Relaxed structures: Rh(111) on LaScO3(010) (orthorhombic perovskite structure)

The metal film is strained to fit the substrate, and the learned potential PET-MAD placed it. DFT then relaxed the substrate's upper half and the film's two nearest planes, with the rest of the film rigid.

The substrate's slab alone (24 La, 72 O and 24 Sc atoms), relaxed in r2SCAN+rVV10:
120
Lattice="5.6646 5.7757 0 -11.3291 5.7757 0 0 0 35.3875" pbc="T T F"
Sc -2.924 2.979 5.5
Sc 2.74 2.979 5.5
Sc -2.924 8.755 5.5
O 1.393 1.767 5.837
O -4.271 7.543 5.837
O 1.393 7.543 5.837
O -3.883 4.508 5.894
O 1.782 4.508 5.894
O -3.883 10.283 5.894
O -2.118 2.675 7.278
O -7.783 8.45 7.278
O -2.118 8.45 7.278
La -5.485 3.242 7.424
La 0.179 3.242 7.424
La -8.633 6.034 7.429
La -2.969 6.034 7.429
La 2.696 6.034 7.429
La -5.485 9.017 7.424
O -6.37 5.476 7.501
O -0.705 5.476 7.501
O 4.959 5.476 7.501
O 1.191 1.709 8.992
O -4.006 4.567 9.017
O 1.659 4.567 9.017
O -4.473 7.485 8.992
O 1.191 7.485 8.992
O -4.006 10.343 9.017
Sc -5.719 5.791 9.402
Sc -0.055 5.791 9.402
Sc 5.61 5.791 9.402
Sc -2.798 2.889 9.463
Sc -8.463 8.665 9.463
Sc -2.798 8.665 9.463
O -1.674 1.208 9.883
O -6.839 4.072 9.923
O -1.174 4.072 9.923
O -7.339 6.984 9.883
O -1.674 6.984 9.883
O -6.839 9.847 9.923
O -3.376 3.058 11.447
O 2.289 3.058 11.447
O -3.375 8.834 11.447
La -0.055 2.636 11.471
La -8.449 5.53 11.47
La -2.785 5.53 11.47
La 2.88 5.53 11.47
O -10.779 5.961 11.461
O -5.114 5.961 11.461
O 0.55 5.961 11.461
La -5.719 8.411 11.471
La -0.055 8.411 11.471
O -1.675 1.18 13.063
O -6.822 4.068 13.063
O -1.158 4.068 13.063
O -7.339 6.956 13.063
O -1.675 6.956 13.063
O -6.822 9.844 13.063
Sc 0 0 13.481
Sc -2.832 2.888 13.481
Sc 2.832 2.888 13.481
Sc -5.665 5.776 13.481
Sc 0 5.776 13.481
Sc -2.832 8.664 13.481
O 1.153 1.713 13.89
O -3.986 4.601 13.873
O 1.678 4.601 13.873
O -4.512 7.488 13.89
O 1.153 7.489 13.89
O -3.986 10.376 13.873
O -2.284 2.701 15.498
La -5.62 3.132 15.486
La 0.045 3.132 15.486
O -6.207 5.603 15.512
O -0.543 5.603 15.512
O 5.122 5.603 15.512
La -8.552 6.025 15.483
La -2.887 6.025 15.483
La 2.777 6.025 15.483
O -7.949 8.477 15.498
O -2.284 8.477 15.498
La -5.62 8.907 15.486
O -4.008 4.589 17.029
O 1.657 4.589 17.029
O -4.008 10.365 17.029
O 1.157 1.677 17.072
O -4.507 7.453 17.072
O 1.157 7.453 17.072
Sc -11.295 5.772 17.495
Sc -5.63 5.772 17.495
Sc 0.034 5.772 17.495
Sc -2.889 2.871 17.555
Sc 2.776 2.871 17.555
Sc -2.889 8.647 17.555
O -6.84 4.096 17.941
O -1.175 4.096 17.941
O -6.84 9.871 17.941
O -1.641 1.177 17.966
O -7.306 6.953 17.966
O -1.641 6.953 17.966
La -0.139 2.628 19.528
O -3.539 3.187 19.455
O 2.125 3.187 19.455
La -8.317 5.421 19.533
La -2.653 5.421 19.533
La 3.012 5.421 19.533
La -5.803 8.404 19.528
La -0.139 8.404 19.528
O -3.539 8.962 19.455
O -10.615 5.987 19.677
O -4.951 5.987 19.677
O 0.714 5.987 19.677
O -1.438 1.119 21.12
O -6.716 4.155 21.062
O -1.052 4.155 21.062
O -7.102 6.895 21.12
O -1.438 6.895 21.12
O -6.716 9.931 21.062
Sc -5.756 5.683 21.456
Sc -0.091 5.683 21.456
Sc 5.573 5.683 21.456

The strained film alone (60 Rh atoms), relaxed in r2SCAN+rVV10:
60
Lattice="5.6646 5.7757 0 -11.3291 5.7757 0 0 0 35.3875" pbc="T T F"
Rh -0.84 1.053 23.888
Rh -3.484 1.823 23.888
Rh 1.048 2.978 23.888
Rh -1.596 3.748 23.888
Rh -4.239 4.518 23.888
Rh 2.936 4.903 23.888
Rh -6.883 5.288 23.888
Rh 0.292 5.673 23.888
Rh -9.526 6.058 23.888
Rh -2.351 6.443 23.888
Rh -4.994 7.214 23.888
Rh -7.638 7.984 23.888
Rh -0.463 8.369 23.888
Rh -3.106 9.139 23.888
Rh -5.75 9.909 23.888
Rh -0.487 2.595 26.01
Rh -3.131 3.365 26.01
Rh -5.774 4.135 26.01
Rh 1.401 4.52 26.01
Rh -8.418 4.905 26.01
Rh -1.243 5.29 26.01
Rh -11.061 5.675 26.01
Rh -3.886 6.06 26.01
Rh 3.289 6.445 26.01
Rh -6.529 6.83 26.01
Rh 0.646 7.215 26.01
Rh -9.173 7.6 26.01
Rh -1.998 7.985 26.01
Rh -4.641 8.755 26.01
Rh -7.285 9.525 26.01
Rh 0.621 1.451 28.112
Rh -2.023 2.221 28.112
Rh -4.666 2.991 28.112
Rh 2.509 3.376 28.112
Rh -7.31 3.761 28.112
Rh -0.135 4.146 28.112
Rh -2.778 4.916 28.112
Rh 4.397 5.301 28.112
Rh -5.421 5.686 28.112
Rh 1.754 6.071 28.112
Rh -8.065 6.456 28.112
Rh -0.89 6.841 28.112
Rh -3.533 7.611 28.112
Rh -6.177 8.381 28.112
Rh -4.289 10.307 28.112
Rh -0.89 1.066 30.299
Rh -3.533 1.836 30.299
Rh 0.998 2.991 30.299
Rh -1.645 3.761 30.299
Rh -4.289 4.531 30.299
Rh 2.887 4.916 30.299
Rh -6.932 5.301 30.299
Rh 0.243 5.686 30.299
Rh -9.575 6.071 30.299
Rh -2.4 6.456 30.299
Rh -5.044 7.226 30.299
Rh -7.687 7.996 30.299
Rh -0.512 8.381 30.299
Rh -3.156 9.152 30.299
Rh -5.799 9.922 30.299
